Relaxed structures: C2/m TaSb2(20-1) on Pm-3m NiAl(111)

4 cells of TaSb2(20-1) on 7 of NiAl(111), with [010] along [1-21]; the film is strained by −2.2% and −4.7% in the plane and +2.5% along its normal. The learned potential PET-MAD placed the film on the substrate, for up to three pairs of terminations. DFT then relaxed up to 6 Å on each side of the interface, with the rest of the substrate held and the rest of the film rigid, and the same atoms of each slab alone.

The interface (49 Al, 49 Ni, 48 Sb and 24 Ta atoms), relaxed in r2SCAN+rVV10:
170
Lattice="0 6.9988 0 -14.1426 -3.4994 0 0 0 40.32" pbc="T T F"
Al -12.126 -2.334 7.252
Al -10.106 1.165 7.252
Al -6.065 1.165 7.252
Al -2.024 1.165 7.252
Al -8.085 4.664 7.252
Al -4.045 4.664 7.252
Al -0.004 4.665 7.252
Ni -12.124 -0.001 8.061
Ni -8.083 -0.001 8.061
Ni -4.043 -0.001 8.061
Ni -0.002 -0.001 8.061
Ni -10.104 3.498 8.061
Ni -6.063 3.498 8.061
Ni -2.022 3.498 8.061
Al -10.105 -1.168 8.753
Al -6.065 -1.168 8.753
Al -12.126 2.331 8.753
Al -8.085 2.331 8.753
Al -4.044 2.331 8.753
Al -0.004 2.331 8.753
Al -2.024 5.831 8.753
Ni -12.126 -2.335 9.687
Ni -10.106 1.164 9.687
Ni -6.065 1.164 9.687
Ni -2.024 1.164 9.687
Ni -8.085 4.664 9.687
Ni -4.045 4.664 9.687
Ni -0.004 4.664 9.687
Al -12.124 -0.001 10.483
Al -8.083 -0.001 10.483
Al -4.042 -0.001 10.483
Al -10.104 3.498 10.483
Al -6.063 3.498 10.483
Al -2.022 3.498 10.483
Al -0.002 6.997 10.483
Ni -10.104 -1.168 11.296
Ni -6.063 -1.168 11.296
Ni -12.124 2.331 11.296
Ni -8.083 2.331 11.296
Ni -4.043 2.331 11.296
Ni -0.002 2.331 11.296
Ni -2.022 5.831 11.296
Al -12.125 -2.334 12.133
Al -10.104 1.165 12.133
Al -6.063 1.165 12.133
Al -2.023 1.165 12.133
Al -8.084 4.664 12.133
Al -4.043 4.664 12.133
Al -0.002 4.664 12.133
Ni -10.091 3.5 12.927
Ni -0.013 6.993 12.892
Ni -12.126 -0.007 12.982
Ni -8.085 0.003 12.985
Ni -4.057 0.009 13.001
Ni -6.056 3.503 12.994
Ni -2.027 3.499 12.969
Al -10.099 -1.162 13.774
Al -6.058 -1.162 13.804
Al -12.12 2.331 13.753
Al -8.067 2.325 13.796
Al -4.056 2.335 13.808
Al -0.009 2.33 13.755
Al -2.043 5.822 13.776
Ni -12.121 -2.31 14.622
Ni -10.102 1.148 14.616
Ni -6.064 1.154 14.647
Ni -2.063 1.169 14.583
Ni -0.006 4.634 14.596
Ni -8.056 4.676 14.592
Ni -4.043 4.661 14.62
Al -0.03 0 15.233
Al -10.076 3.506 15.293
Al -2.036 3.491 15.45
Al -12.126 0.033 15.486
Al -8.082 -0.001 15.485
Al -4.04 -0.017 15.495
Al -6.064 3.484 15.465
Ni -10.121 -1.149 16.212
Ni 0 2.33 16.169
Ni -12.132 2.386 16.192
Ni -6.092 -1.181 16.273
Ni -8.071 2.316 16.299
Ni -4.02 2.329 16.306
Ni -2.027 5.807 16.255
Al -0.002 4.679 17.033
Al -10.14 1.212 17.073
Al -1.923 1.16 17.078
Al -4.107 4.648 17.128
Al -8.183 4.654 17.097
Al -12.15 -2.137 17.216
Al -5.956 1.099 17.154
Ni -14.027 3.506 17.451
Ni -10.261 3.544 17.531
Ni -6.141 3.491 17.85
Ni -3.86 0.002 17.934
Ni -8.131 0.051 17.942
Ni -2.021 3.539 17.894
Ni -12.161 0.17 18.02
Sb -6.968 -1.697 19.565
Sb -10.095 0.039 19.648
Sb -7.026 1.831 19.613
Sb -2.986 1.833 19.644
Sb -0.044 3.56 19.629
Sb -2.966 5.297 19.668
Sb -0.043 0.077 19.779
Sb -9.992 3.578 19.878
Ta -12.1 -1.696 20.568
Ta -5.018 0.083 20.572
Ta -12.101 1.822 20.572
Ta -5.046 3.578 20.581
Ta -7.84 0.057 21.729
Ta -0.782 1.831 21.785
Ta -7.837 3.575 21.756
Ta -0.78 5.311 21.782
Sb -2.857 0.074 22.346
Sb -2.854 3.571 22.34
Sb -9.919 -1.671 22.368
Sb -9.918 1.789 22.351
Sb -12.868 0.071 22.724
Sb -5.809 1.814 22.739
Sb -5.802 5.325 22.737
Sb -12.875 3.57 22.761
Sb -7.691 0.061 24.731
Sb -0.619 1.811 24.731
Sb -7.691 3.561 24.731
Sb -0.619 5.31 24.731
Sb -10.651 -1.669 25.055
Sb -3.58 0.081 25.055
Sb -10.651 1.831 25.055
Sb -3.58 3.58 25.055
Ta -12.733 0.073 25.718
Ta -5.662 1.823 25.718
Ta -12.733 3.573 25.718
Ta -5.662 5.322 25.718
Ta -8.475 -1.687 26.908
Ta -1.404 0.063 26.908
Ta -8.475 1.812 26.908
Ta -1.404 3.562 26.908
Sb -10.555 0.064 27.57
Sb -3.483 1.814 27.57
Sb -10.555 3.563 27.57
Sb -3.483 5.313 27.57
Sb -13.518 -1.676 27.898
Sb -6.447 0.074 27.898
Sb -13.518 1.824 27.898
Sb -6.447 3.573 27.898
Sb -8.334 -1.682 29.829
Sb -1.262 0.068 29.829
Sb -8.334 1.818 29.829
Sb -1.262 3.567 29.829
Sb -11.301 0.07 30.274
Sb -4.229 1.82 30.274
Sb -11.301 3.57 30.274
Sb -4.229 5.32 30.274
Ta -13.384 -1.679 30.845
Ta -6.312 0.071 30.845
Ta -13.384 1.82 30.845
Ta -6.312 3.57 30.845
Ta -9.058 0.068 31.94
Ta -1.986 1.817 31.94
Ta -9.058 3.567 31.94
Ta -1.986 5.317 31.94
Sb -11.17 -1.675 32.868
Sb -4.099 0.075 32.868
Sb -11.17 1.825 32.868
Sb -4.099 3.575 32.868
Sb -7.12 -1.684 33.129
Sb -0.048 0.066 33.129
Sb -7.12 1.815 33.129
Sb -0.048 3.565 33.129

The strained slab of C2/m TaSb2(20-1) alone (48 Sb and 24 Ta atoms), relaxed in r2SCAN+rVV10:
72
Lattice="0 6.9988 0 -14.1426 -3.4994 0 0 0 26.88" pbc="T T F"
Sb -7.091 -1.702 6.684
Sb -0.02 0.048 6.684
Sb -7.091 1.797 6.684
Sb -0.02 3.547 6.684
Sb -10.079 0.049 6.785
Sb -3.008 1.799 6.785
Sb -10.079 3.549 6.785
Sb -3.007 5.298 6.785
Ta -12.161 -1.702 7.757
Ta -5.09 0.047 7.757
Ta -12.161 1.797 7.757
Ta -5.09 3.547 7.757
Ta -7.835 0.049 8.894
Ta -0.764 1.799 8.894
Ta -7.835 3.549 8.894
Ta -0.764 5.298 8.894
Sb -9.928 -1.701 9.435
Sb -2.857 0.049 9.435
Sb -9.928 1.798 9.435
Sb -2.857 3.548 9.435
Sb -12.887 0.049 9.895
Sb -5.816 1.799 9.895
Sb -12.887 3.549 9.895
Sb -5.816 5.298 9.895
Sb -7.693 0.044 11.861
Sb -0.622 1.793 11.861
Sb -7.693 3.543 11.861
Sb -0.622 5.293 11.861
Sb -10.653 -1.686 12.184
Sb -3.582 0.064 12.184
Sb -10.653 1.813 12.184
Sb -3.582 3.563 12.184
Ta -12.736 0.056 12.847
Ta -5.665 1.805 12.847
Ta -12.736 3.555 12.847
Ta -5.665 5.305 12.847
Ta -8.477 -1.704 14.038
Ta -1.406 0.045 14.038
Ta -8.477 1.795 14.038
Ta -1.406 3.545 14.038
Sb -10.557 0.047 14.7
Sb -3.486 1.796 14.7
Sb -10.557 3.546 14.7
Sb -3.486 5.296 14.7
Sb -13.521 -1.693 15.027
Sb -6.449 0.056 15.027
Sb -13.521 1.806 15.027
Sb -6.449 3.556 15.027
Sb -8.336 -1.699 16.959
Sb -1.265 0.05 16.959
Sb -8.336 1.8 16.959
Sb -1.265 3.55 16.959
Sb -11.303 0.053 17.404
Sb -4.232 1.803 17.404
Sb -11.303 3.552 17.404
Sb -4.232 5.302 17.404
Ta -13.386 -1.697 17.974
Ta -6.315 0.053 17.974
Ta -13.386 1.803 17.974
Ta -6.315 3.553 17.974
Ta -9.06 0.05 19.07
Ta -1.989 1.8 19.07
Ta -9.06 3.549 19.07
Ta -1.989 5.299 19.07
Sb -11.172 -1.692 19.997
Sb -4.101 0.058 19.997
Sb -11.172 1.807 19.997
Sb -4.101 3.557 19.997
Sb -7.122 -1.701 20.258
Sb -0.051 0.048 20.258
Sb -7.122 1.798 20.258
Sb -0.051 3.548 20.258

The interface (49 Al, 49 Ni, 48 Sb and 24 Ta atoms), relaxed in r2SCAN+rVV10:
170
Lattice="0 6.9988 0 -14.1426 -3.4994 0 0 0 40.32" pbc="T T F"
Ni -10.101 -1.168 7.224
Ni -6.06 -1.168 7.224
Ni -12.121 2.332 7.224
Ni -8.08 2.332 7.224
Ni -4.04 2.332 7.224
Ni 0.001 2.332 7.224
Ni -2.019 5.831 7.224
Al -12.122 -2.333 7.736
Al -10.102 1.166 7.736
Al -6.061 1.166 7.736
Al -2.02 1.166 7.736
Al -8.082 4.665 7.736
Al -4.041 4.665 7.736
Al 0 4.665 7.736
Ni -12.121 0 8.571
Ni -8.081 0 8.571
Ni -4.04 0 8.571
Ni 0.001 0 8.571
Ni -10.101 3.499 8.571
Ni -6.06 3.499 8.571
Ni -2.02 3.499 8.571
Al -10.103 -1.167 9.48
Al -6.062 -1.167 9.48
Al -12.123 2.332 9.48
Al -8.083 2.332 9.48
Al -4.042 2.332 9.48
Al -0.001 2.332 9.48
Al -2.022 5.832 9.48
Ni -12.124 -2.334 10.272
Ni -10.104 1.165 10.272
Ni -6.063 1.165 10.272
Ni -2.022 1.165 10.272
Ni -8.084 4.664 10.272
Ni -4.043 4.664 10.272
Ni -0.002 4.664 10.272
Al -12.123 -0.001 11.065
Al -8.082 -0.001 11.065
Al -4.042 -0.001 11.065
Al -0.001 -0.001 11.065
Al -10.103 3.499 11.065
Al -6.062 3.499 11.065
Al -2.021 3.499 11.065
Ni -14.141 -1.166 11.916
Ni -10.101 -1.166 11.916
Ni -6.06 -1.166 11.916
Ni -12.121 2.333 11.916
Ni -8.08 2.333 11.916
Ni -4.039 2.333 11.916
Ni -2.019 5.833 11.916
Al -12.115 -2.327 12.745
Al -6.074 1.172 12.739
Al -2.02 1.171 12.74
Al -4.041 4.657 12.693
Al -0.002 4.654 12.708
Al -10.111 1.172 12.763
Al -8.08 4.671 12.752
Ni -14.133 -3.497 13.54
Ni -4.048 0.014 13.538
Ni -12.154 -0.004 13.603
Ni -8.095 0.007 13.607
Ni -10.1 3.521 13.601
Ni -6.038 3.492 13.592
Ni -2.032 3.466 13.608
Al -2.022 5.837 14.273
Al -6.068 -1.155 14.354
Al -10.108 -1.133 14.413
Al -12.123 2.341 14.392
Al -4.04 2.3 14.41
Al -0.016 2.293 14.405
Al -8.091 2.357 14.384
Ni -0.045 4.625 15.125
Ni -4.022 4.657 15.086
Ni -12.104 -2.313 15.261
Ni -2.034 1.126 15.318
Ni -10.146 1.204 15.331
Ni -6.09 1.185 15.254
Ni -8.05 4.699 15.283
Al -4.08 -0.051 16.014
Al -14.121 3.445 16.015
Al -12.177 0.047 16.09
Al -8.132 0.053 16.077
Al -2.043 3.403 16.116
Al -6.018 3.524 16.069
Al -10.063 3.569 16.075
Ni -2.033 5.739 16.568
Ni -6.138 -1.131 16.745
Ni -12.04 2.397 16.837
Ni -7.998 2.441 16.806
Ni -10.202 -1.075 16.882
Ni -4.026 2.195 16.914
Ni -0.068 2.216 16.895
Al -4.04 4.632 17.415
Al -0.031 4.659 17.474
Al -12.183 -2.303 17.634
Al -6.094 1.151 17.646
Al -2.037 0.781 17.75
Al -9.902 1.313 17.766
Al -8.207 4.803 17.751
Sb -11.056 -0.416 19.601
Sb -4.036 1.53 19.602
Sb -0.114 1.556 19.604
Sb -7.209 3.026 19.613
Sb -11.157 3.104 19.651
Sb -7.079 -0.348 19.76
Sb -4.094 4.969 19.891
Sb -0.034 4.971 19.994
Ta -9.108 -2.134 20.654
Ta -2.069 -0.241 20.665
Ta -9.206 1.37 20.683
Ta -2.094 3.236 20.783
Ta -11.975 -2.075 21.764
Ta -4.908 -0.277 21.83
Ta -11.979 1.423 21.817
Ta -4.905 3.164 21.842
Sb -6.993 1.427 22.405
Sb -14.033 3.229 22.447
Sb -6.963 4.913 22.422
Sb -14.015 -0.334 22.471
Sb -9.944 -0.352 22.812
Sb -2.866 1.44 22.837
Sb -9.951 3.171 22.807
Sb -2.873 4.969 22.875
Sb -11.821 -2.074 24.809
Sb -4.75 -0.324 24.809
Sb -11.821 1.426 24.809
Sb -4.75 3.175 24.809
Sb -7.71 1.445 25.133
Sb -0.639 3.195 25.133
Sb -7.71 4.945 25.133
Sb -0.639 6.695 25.133
Ta -9.792 -0.312 25.796
Ta -2.721 1.438 25.796
Ta -9.792 3.188 25.796
Ta -2.721 4.937 25.796
Ta -12.605 -0.322 26.986
Ta -5.534 1.427 26.986
Ta -12.605 3.177 26.986
Ta -5.534 4.927 26.986
Sb -7.614 -0.321 27.648
Sb -0.542 1.429 27.648
Sb -7.614 3.178 27.648
Sb -0.542 4.928 27.648
Sb -10.577 -2.061 27.976
Sb -3.506 -0.311 27.976
Sb -10.577 1.438 27.976
Sb -3.506 3.188 27.976
Sb -12.464 -0.317 29.907
Sb -5.393 1.433 29.907
Sb -12.464 3.182 29.907
Sb -5.393 4.932 29.907
Sb -8.36 -0.315 30.352
Sb -1.288 1.435 30.352
Sb -8.36 3.185 30.352
Sb -1.288 4.934 30.352
Ta -10.443 -2.064 30.923
Ta -3.371 -0.315 30.923
Ta -10.443 1.435 30.923
Ta -3.371 3.185 30.923
Ta -13.188 -2.067 32.018
Ta -6.117 -0.318 32.018
Ta -13.188 1.432 32.018
Ta -6.117 3.182 32.018
Sb -8.229 1.44 32.946
Sb -1.158 3.189 32.946
Sb -8.229 4.939 32.946
Sb -1.158 6.689 32.946
Sb -11.25 -0.319 33.207
Sb -4.179 1.43 33.207
Sb -11.25 3.18 33.207
Sb -4.179 4.93 33.207
